Crystal record: Ta9S8 (P1)

This crystal was modelled from V9S8 (P1; itself a constructed crystal) by replacing V by Ta.

VASP relaxed the cell in r2SCAN, with PBE PAW potentials (S, Ta_pv), a 500 eV cutoff, Gaussian smearing of 0.1 eV. A copy was also relaxed with PBEsol (Quantum ESPRESSO) and the machine-learned potential PET-OMat-S.

Computing times, on virtual CPUs of a shared Intel Xeon server
Method | k-points | One run
r2SCAN (VASP) | 6×5×5 | not given
r2SCAN (GPAW) | 6×5×5 | 17 min on 8 CPUs
PBEsol (Quantum ESPRESSO) | 6×5×5 | not given
v2-sregTM (VASP) | 6×5×5 | not given
PET-OMat-S | n/a | under 1 s on 1 CPU
One run is the wall time to compute the 17-atom cell from scratch, at fixed geometry with those k-points, plus any analysis of its bands, orbitals and charges, which differs between methods.

The formation energy's elemental references include the S8 molecule. The density of states is a broadened average over interpolated bands, and can be 20% or more from the value at the Fermi level itself.

The crystal is triclinic (P1). Its primitive cell in extended XYZ format, in Å:
17
Lattice="6.7011 0.0087 0.0024 1.6926 6.732 0.0423 1.6715 -0.2345 6.7586" pbc="T T T"
S 3.313 6.116 1.814
S 3.298 0.065 4.693
S 3.32 2.427 0.869
S 4.998 3.058 3.981
S 6.679 6.122 1.728
S 6.648 0.069 4.917
S 6.666 2.466 0.856
S 8.35 3.131 4.009
Ta 1.739 -0.164 6.681
Ta 1.647 4.141 1.686
Ta 3.365 4.979 3.991
Ta 3.304 2.272 5.73
Ta 5.028 4.395 6.221
Ta 4.858 -0.152 6.695
Ta 4.997 4.161 1.681
Ta 6.617 5.001 3.999
Ta 8.33 4.462 6.208

Property | r2SCAN | PBEsol | PET-OMat-S
Formation energy (eV/atom) | −0.840 | −0.842 | −0.743
Volume per atom (Å³) | 17.93 | 17.43 | 18.11
Bulk modulus (GPa) | n/a | n/a | 126
Density of states within 0.4 eV of E_F (states/eV per atom) | 0.39 | 0.41 | n/a

It has no band gap in r2SCAN, and the states at the Fermi level are mainly Ta d.

At 0 K, PET-OMat-S finds no imaginary vibration in a supercell of 68 atoms.